Relaxed structures from a DFT study of the reaction H* + H* → H2(g) (recombinative desorption) at neighbouring atoms of two dimers in one row (Ge-H and Ge-H) on otherwise clean Ge(001)-2×1, with one Sn atom as the first atom's partner in its dimer

They can include metastable forms and reference structures, such as a clean host or a free molecule. Learned potentials proposed many of the starting structures, and made any amorphous part.

A slab (Ge111H34Sn), relaxed in r2SCAN+rVV10 with the first 64 atoms held:
146
Lattice="16.001 0 0 0 16.001 0 0 0 22.5" pbc="T T F"
H 2 0.829 6
H 6 0.829 6
H 10.001 0.829 6
H 14.001 0.829 6
H 2 3.171 6
H 6 3.171 6
H 10.001 3.171 6
H 14.001 3.171 6
H 2 4.829 6
H 6 4.829 6
H 10.001 4.829 6
H 14.001 4.829 6
H 2 7.171 6
H 6 7.171 6
H 10.001 7.171 6
H 14.001 7.171 6
H 2 8.83 6
H 6 8.83 6
H 10.001 8.83 6
H 14.001 8.83 6
H 2 11.172 6
H 6 11.172 6
H 10.001 11.172 6
H 14.001 11.172 6
H 2 12.83 6
H 6 12.83 6
H 10.001 12.83 6
H 14.001 12.83 6
H 2 15.172 6
H 6 15.172 6
H 10.001 15.172 6
H 14.001 15.172 6
Ge 2 2 7
Ge 6 2 7
Ge 10.001 2 7
Ge 14.001 2 7
Ge 2 6 7
Ge 6 6 7
Ge 10.001 6 7
Ge 14.001 6 7
Ge 2 10.001 7
Ge 6 10.001 7
Ge 10.001 10.001 7
Ge 14.001 10.001 7
Ge 2 14.001 7
Ge 6 14.001 7
Ge 10.001 14.001 7
Ge 14.001 14.001 7
Ge 0 2 8.414
Ge 4 2 8.414
Ge 8.001 2 8.414
Ge 12.001 2 8.414
Ge 0 6 8.414
Ge 4 6 8.414
Ge 8.001 6 8.414
Ge 12.001 6 8.414
Ge 0 10.001 8.414
Ge 4 10.001 8.414
Ge 8.001 10.001 8.414
Ge 12.001 10.001 8.414
Ge 0 14.001 8.414
Ge 4 14.001 8.414
Ge 8.001 14.001 8.414
Ge 12.001 14.001 8.414
Ge 4.056 0.003 9.817
Ge 12.067 -0.001 9.82
Ge 15.991 0.002 9.819
Ge 4.015 4.001 9.827
Ge 7.945 4 9.832
Ge 12.005 3.996 9.83
Ge 15.937 3.999 9.822
Ge 4.064 7.999 9.822
Ge 7.989 8.003 9.831
Ge 12.058 8.001 9.826
Ge 15.986 7.999 9.826
Ge 4.013 12.001 9.822
Ge 7.947 12 9.823
Ge 12.018 12.001 9.822
Ge 15.942 12.003 9.819
Ge 7.983 15.999 9.822
Ge 2.03 0.004 11.143
Ge 10.033 0.002 11.138
Ge 1.966 4.003 11.143
Ge 2.033 7.999 11.142
Ge 1.969 12 11.144
Ge 9.98 11.965 11.149
Ge 9.97 4.017 11.173
Ge 10.035 7.983 11.159
Ge 6.019 0.016 11.316
Ge 14.036 0.012 11.32
Ge 5.972 4.014 11.332
Ge 13.969 4.002 11.322
Ge 6.024 7.99 11.33
Ge 14.027 7.991 11.327
Ge 5.974 11.994 11.32
Ge 13.976 12.002 11.32
Ge 1.997 2.003 12.533
Ge 10.005 1.987 12.544
Ge 1.997 6.001 12.537
Ge 1.996 10 12.533
Ge 1.997 14.003 12.527
Ge 10.002 13.983 12.504
Ge 9.97 6.006 12.573
Ge 9.972 9.983 12.552
Ge 5.988 2.009 12.786
Ge 13.999 2.005 12.787
Ge 6.02 6 12.813
Ge 13.981 5.989 12.792
Ge 5.984 9.998 12.778
Ge 14.004 10.001 12.771
Ge 5.958 14.011 12.755
Ge 14.018 14.012 12.77
Ge 3.906 1.881 14.129
Ge 11.918 1.878 14.138
Ge 0.082 2.135 14.128
Ge 8.068 2.175 14.132
Ge 0.073 5.868 14.121
Ge 8.107 5.954 14.148
Ge 3.917 6.136 14.125
Ge 11.907 6.111 14.142
Ge 3.908 9.866 14.128
Ge 8.071 9.932 14.093
Ge 11.927 9.86 14.11
Ge 0.08 10.125 14.12
Ge 0.09 13.876 14.124
Ge 8.057 14.016 14.053
Ge 3.9 14.135 14.131
Ge 11.93 14.201 14.096
Ge 11.196 12.03 14.849
Ge 0.984 0.007 14.913
Ge 9.007 0.083 14.94
Ge 3.009 4.013 14.916
Ge 10.986 3.995 14.886
Ge 0.975 7.994 14.911
Ge 3.01 11.997 14.908
Ge 8.729 11.993 15.254
Ge 8.671 7.972 15.431
Ge 3.375 0.009 15.744
Ge 0.617 4.005 15.741
Ge 8.613 4.043 15.718
Ge 3.367 7.999 15.742
Ge 0.617 11.999 15.733
Ge 11.404 0.017 15.753
Sn 11.372 8.001 16.032
H 7.808 8.008 16.712
H 8.42 12.048 16.76

A slab (Ge111H34Sn), relaxed in r2SCAN+rVV10 with the first 64 atoms held:
146
Lattice="16.001 0 0 0 16.001 0 0 0 22.5" pbc="T T F"
H 2 0.829 6
H 6 0.829 6
H 10.001 0.829 6
H 14.001 0.829 6
H 2 3.171 6
H 6 3.171 6
H 10.001 3.171 6
H 14.001 3.171 6
H 2 4.829 6
H 6 4.829 6
H 10.001 4.829 6
H 14.001 4.829 6
H 2 7.171 6
H 6 7.171 6
H 10.001 7.171 6
H 14.001 7.171 6
H 2 8.83 6
H 6 8.83 6
H 10.001 8.83 6
H 14.001 8.83 6
H 2 11.172 6
H 6 11.172 6
H 10.001 11.172 6
H 14.001 11.172 6
H 2 12.83 6
H 6 12.83 6
H 10.001 12.83 6
H 14.001 12.83 6
H 2 15.172 6
H 6 15.172 6
H 10.001 15.172 6
H 14.001 15.172 6
Ge 2 2 7
Ge 6 2 7
Ge 10.001 2 7
Ge 14.001 2 7
Ge 2 6 7
Ge 6 6 7
Ge 10.001 6 7
Ge 14.001 6 7
Ge 2 10.001 7
Ge 6 10.001 7
Ge 10.001 10.001 7
Ge 14.001 10.001 7
Ge 2 14.001 7
Ge 6 14.001 7
Ge 10.001 14.001 7
Ge 14.001 14.001 7
Ge 0 2 8.414
Ge 4 2 8.414
Ge 8.001 2 8.414
Ge 12.001 2 8.414
Ge 0 6 8.414
Ge 4 6 8.414
Ge 8.001 6 8.414
Ge 12.001 6 8.414
Ge 0 10.001 8.414
Ge 4 10.001 8.414
Ge 8.001 10.001 8.414
Ge 12.001 10.001 8.414
Ge 0 14.001 8.414
Ge 4 14.001 8.414
Ge 8.001 14.001 8.414
Ge 12.001 14.001 8.414
Ge 7.938 0.001 9.826
Ge 12.01 0.004 9.825
Ge 15.936 0 9.822
Ge 4.054 3.997 9.815
Ge 7.981 4.001 9.819
Ge 12.059 4.001 9.823
Ge 15.99 3.997 9.817
Ge 4.018 8.001 9.825
Ge 7.953 8.002 9.831
Ge 12.021 8 9.823
Ge 15.936 8.002 9.828
Ge 4.064 12.004 9.819
Ge 7.991 11.996 9.832
Ge 12.054 11.997 9.829
Ge 15.994 12.005 9.819
Ge 4.016 15.999 9.828
Ge 2.029 3.998 11.142
Ge 10.022 3.995 11.144
Ge 1.971 8.002 11.143
Ge 2.036 12.005 11.143
Ge 1.966 15.998 11.143
Ge 9.968 15.987 11.148
Ge 9.991 8.014 11.159
Ge 10.033 11.996 11.173
Ge 6.016 3.983 11.311
Ge 14.036 3.986 11.313
Ge 5.98 8.012 11.328
Ge 13.966 8.008 11.339
Ge 6.023 12.018 11.323
Ge 14.037 12.021 11.311
Ge 5.973 15.987 11.335
Ge 13.968 15.999 11.324
Ge 1.996 1.999 12.53
Ge 10 1.999 12.534
Ge 1.997 6 12.529
Ge 10.008 6.001 12.526
Ge 2 10.003 12.53
Ge 1.996 14.002 12.541
Ge 9.963 14.005 12.543
Ge 9.988 9.983 12.579
Ge 5.989 1.993 12.785
Ge 13.998 1.995 12.787
Ge 5.961 5.985 12.751
Ge 14.019 5.979 12.768
Ge 5.988 10.021 12.78
Ge 14.01 10.034 12.778
Ge 6.024 13.998 12.815
Ge 13.977 14.008 12.791
Ge 8.071 1.825 14.127
Ge 0.083 1.868 14.126
Ge 3.905 2.124 14.125
Ge 11.911 2.1 14.127
Ge 11.938 5.753 14.084
Ge 3.903 5.868 14.129
Ge 8.047 5.992 14.066
Ge 0.088 6.125 14.123
Ge 0.088 9.885 14.119
Ge 3.909 10.141 14.128
Ge 8.07 10.074 14.107
Ge 11.947 10.358 14.114
Ge 3.919 13.869 14.127
Ge 11.883 13.892 14.117
Ge 0.07 14.134 14.125
Ge 8.12 14.055 14.14
Ge 9.011 3.918 14.935
Ge 0.985 3.995 14.912
Ge 3.013 8.007 14.905
Ge 0.982 12.013 14.915
Ge 3.009 15.992 14.913
Ge 10.977 15.998 14.897
Sn 11.244 8.052 15.087
Ge 8.58 8.016 15.333
Ge 8.811 12.044 15.38
Ge 0.618 -0.001 15.74
Ge 11.408 3.95 15.746
Ge 3.376 3.994 15.742
Ge 0.617 8.005 15.729
Ge 3.371 12.008 15.746
Ge 8.601 15.96 15.725
Ge 11.359 12.103 15.802
H 8.079 7.957 16.784
H 8.099 12.01 16.75

A slab (Ge111H36Sn), relaxed in r2SCAN+rVV10 with the first 64 atoms held:
148
Lattice="16.001 0 0 0 16.001 0 0 0 25" pbc="T T F"
H 2 0.829 6
H 6 0.829 6
H 10.001 0.829 6
H 14.001 0.829 6
H 2 3.171 6
H 6 3.171 6
H 10.001 3.171 6
H 14.001 3.171 6
H 2 4.829 6
H 6 4.829 6
H 10.001 4.829 6
H 14.001 4.829 6
H 2 7.171 6
H 6 7.171 6
H 10.001 7.171 6
H 14.001 7.171 6
H 2 8.83 6
H 6 8.83 6
H 10.001 8.83 6
H 14.001 8.83 6
H 2 11.172 6
H 6 11.172 6
H 10.001 11.172 6
H 14.001 11.172 6
H 2 12.83 6
H 6 12.83 6
H 10.001 12.83 6
H 14.001 12.83 6
H 2 15.172 6
H 6 15.172 6
H 10.001 15.172 6
H 14.001 15.172 6
Ge 2 2 7
Ge 6 2 7
Ge 10.001 2 7
Ge 14.001 2 7
Ge 2 6 7
Ge 6 6 7
Ge 10.001 6 7
Ge 14.001 6 7
Ge 2 10.001 7
Ge 6 10.001 7
Ge 10.001 10.001 7
Ge 14.001 10.001 7
Ge 2 14.001 7
Ge 6 14.001 7
Ge 10.001 14.001 7
Ge 14.001 14.001 7
Ge 0 2 8.414
Ge 4 2 8.414
Ge 8.001 2 8.414
Ge 12.001 2 8.414
Ge 0 6 8.414
Ge 4 6 8.414
Ge 8.001 6 8.414
Ge 12.001 6 8.414
Ge 0 10.001 8.414
Ge 4 10.001 8.414
Ge 8.001 10.001 8.414
Ge 12.001 10.001 8.414
Ge 0 14.001 8.414
Ge 4 14.001 8.414
Ge 8.001 14.001 8.414
Ge 12.001 14.001 8.414
Ge 4.059 0.001 9.82
Ge 7.986 0.005 9.82
Ge 12.06 0.001 9.824
Ge 15.983 0 9.826
Ge 4.018 3.999 9.825
Ge 7.945 3.999 9.827
Ge 12.008 3.997 9.825
Ge 15.945 3.997 9.817
Ge 4.062 8 9.823
Ge 7.983 8 9.823
Ge 12.047 8.001 9.825
Ge 15.982 8.001 9.829
Ge 4.015 12.001 9.824
Ge 7.956 12 9.824
Ge 12.017 12.001 9.822
Ge 15.942 12.003 9.82
Ge 2.03 0 11.143
Ge 10.025 0.001 11.143
Ge 1.971 4 11.143
Ge 2.03 8 11.145
Ge 1.97 12.001 11.145
Ge 9.972 4.012 11.162
Ge 10.018 8.007 11.152
Ge 9.984 11.989 11.155
Ge 6.027 0.007 11.32
Ge 5.976 4.004 11.33
Ge 13.978 3.985 11.311
Ge 6.027 7.995 11.329
Ge 14.014 8.004 11.328
Ge 5.982 11.999 11.317
Ge 13.977 12.012 11.321
Ge 14.026 15.992 11.334
Ge 2.001 2 12.532
Ge 10.001 1.999 12.547
Ge 2.001 5.999 12.533
Ge 9.963 6.012 12.535
Ge 2.002 10.001 12.535
Ge 10.007 9.993 12.535
Ge 1.999 14.002 12.534
Ge 10.035 14.007 12.508
Ge 5.996 2.001 12.789
Ge 14.006 1.994 12.789
Ge 6.013 5.994 12.799
Ge 14.024 5.981 12.761
Ge 5.998 10.007 12.778
Ge 14.012 10.013 12.778
Ge 5.986 14.005 12.768
Ge 13.983 14 12.806
Ge 11.929 1.817 14.144
Ge 3.912 1.874 14.128
Ge 0.09 2.124 14.128
Ge 8.076 2.142 14.144
Ge 0.09 5.863 14.13
Ge 8.104 5.907 14.126
Ge 11.924 5.94 14.057
Ge 3.918 6.131 14.123
Ge 3.918 9.872 14.127
Ge 8.105 10.001 14.073
Ge 0.088 10.132 14.128
Ge 11.911 10.058 14.074
Ge 0.081 13.868 14.126
Ge 8.097 13.984 14.058
Ge 3.913 14.133 14.13
Ge 11.874 14.109 14.115
Ge 9.04 0.052 14.945
Ge 10.958 3.893 14.921
Ge 3.015 4.005 14.915
Ge 0.981 7.999 14.911
Ge 3.017 12.001 14.913
Ge 0.987 15.994 14.914
Ge 8.787 12.001 15.326
Ge 11.282 12.063 15.309
Ge 8.567 7.974 15.364
Sn 11.227 7.991 15.535
Ge 3.379 0.004 15.743
Ge 0.624 3.994 15.744
Ge 8.579 4.023 15.74
Ge 3.375 7.999 15.736
Ge 0.626 12.002 15.742
Ge 11.425 15.961 15.748
H 7.922 8.011 16.761
H 8.231 12.033 16.76
H 11.78 12.022 16.765
H 11.881 7.956 17.126

A slab (Ge111H34Sn), relaxed in r2SCAN+rVV10 with the first 64 atoms held:
146
Lattice="16.001 0 0 0 16.001 0 0 0 25" pbc="T T F"
H 2 0.829 6
H 6 0.829 6
H 10.001 0.829 6
H 14.001 0.829 6
H 2 3.171 6
H 6 3.171 6
H 10.001 3.171 6
H 14.001 3.171 6
H 2 4.829 6
H 6 4.829 6
H 10.001 4.829 6
H 14.001 4.829 6
H 2 7.171 6
H 6 7.171 6
H 10.001 7.171 6
H 14.001 7.171 6
H 2 8.83 6
H 6 8.83 6
H 10.001 8.83 6
H 14.001 8.83 6
H 2 11.172 6
H 6 11.172 6
H 10.001 11.172 6
H 14.001 11.172 6
H 2 12.83 6
H 6 12.83 6
H 10.001 12.83 6
H 14.001 12.83 6
H 2 15.172 6
H 6 15.172 6
H 10.001 15.172 6
H 14.001 15.172 6
Ge 2 2 7
Ge 6 2 7
Ge 10.001 2 7
Ge 14.001 2 7
Ge 2 6 7
Ge 6 6 7
Ge 10.001 6 7
Ge 14.001 6 7
Ge 2 10.001 7
Ge 6 10.001 7
Ge 10.001 10.001 7
Ge 14.001 10.001 7
Ge 2 14.001 7
Ge 6 14.001 7
Ge 10.001 14.001 7
Ge 14.001 14.001 7
Ge 0 2 8.414
Ge 4 2 8.414
Ge 8.001 2 8.414
Ge 12.001 2 8.414
Ge 0 6 8.414
Ge 4 6 8.414
Ge 8.001 6 8.414
Ge 12.001 6 8.414
Ge 0 10.001 8.414
Ge 4 10.001 8.414
Ge 8.001 10.001 8.414
Ge 12.001 10.001 8.414
Ge 0 14.001 8.414
Ge 4 14.001 8.414
Ge 8.001 14.001 8.414
Ge 12.001 14.001 8.414
Ge 4.057 0.003 9.816
Ge 12.067 -0.001 9.82
Ge 15.991 0.002 9.819
Ge 4.015 4.001 9.827
Ge 7.945 4 9.832
Ge 12.005 3.997 9.83
Ge 15.936 3.999 9.822
Ge 4.064 7.999 9.822
Ge 7.989 8.003 9.831
Ge 12.058 8.001 9.826
Ge 15.986 7.999 9.826
Ge 4.013 12.001 9.822
Ge 7.947 12 9.823
Ge 12.018 12 9.822
Ge 15.942 12.003 9.819
Ge 7.984 15.999 9.822
Ge 2.031 0.003 11.143
Ge 10.034 -0.001 11.139
Ge 1.966 4.003 11.143
Ge 2.034 7.999 11.142
Ge 1.969 11.999 11.144
Ge 9.98 11.962 11.149
Ge 9.969 4.015 11.173
Ge 10.035 7.981 11.159
Ge 6.02 0.016 11.316
Ge 14.037 0.012 11.32
Ge 5.972 4.015 11.332
Ge 13.969 4.003 11.322
Ge 6.024 7.99 11.329
Ge 14.028 7.992 11.327
Ge 5.975 11.995 11.32
Ge 13.976 12.002 11.32
Ge 1.996 2.002 12.533
Ge 10.005 1.985 12.544
Ge 1.997 6.001 12.536
Ge 1.996 9.999 12.533
Ge 1.998 14.002 12.527
Ge 10.003 13.979 12.507
Ge 9.97 6.005 12.574
Ge 9.974 9.98 12.552
Ge 5.989 2.009 12.785
Ge 13.999 2.005 12.787
Ge 6.02 6.001 12.812
Ge 13.98 5.991 12.792
Ge 5.985 9.999 12.778
Ge 14.003 10.002 12.772
Ge 5.959 14.012 12.754
Ge 14.019 14.013 12.771
Ge 3.906 1.882 14.128
Ge 11.918 1.881 14.137
Ge 0.082 2.136 14.128
Ge 8.067 2.176 14.133
Ge 0.073 5.87 14.121
Ge 8.106 5.956 14.148
Ge 3.917 6.138 14.124
Ge 11.907 6.117 14.144
Ge 3.909 9.867 14.127
Ge 8.072 9.932 14.093
Ge 11.925 9.864 14.11
Ge 0.08 10.127 14.121
Ge 0.091 13.877 14.124
Ge 8.057 14.016 14.053
Ge 3.901 14.136 14.13
Ge 11.932 14.203 14.098
Ge 0.984 0.008 14.913
Ge 9.006 0.084 14.939
Ge 3.009 4.015 14.913
Ge 10.988 4 14.883
Ge 0.975 7.996 14.91
Ge 3.012 11.998 14.908
Ge 11.195 12.034 14.85
Ge 8.728 11.993 15.255
Ge 8.671 7.973 15.433
Ge 3.375 0.01 15.743
Ge 0.618 4.007 15.74
Ge 8.615 4.045 15.717
Ge 3.367 8 15.742
Ge 0.62 12 15.733
Ge 11.402 0.02 15.754
Sn 11.372 8.006 16.036
H 7.807 8.009 16.713
H 8.42 12.047 16.761
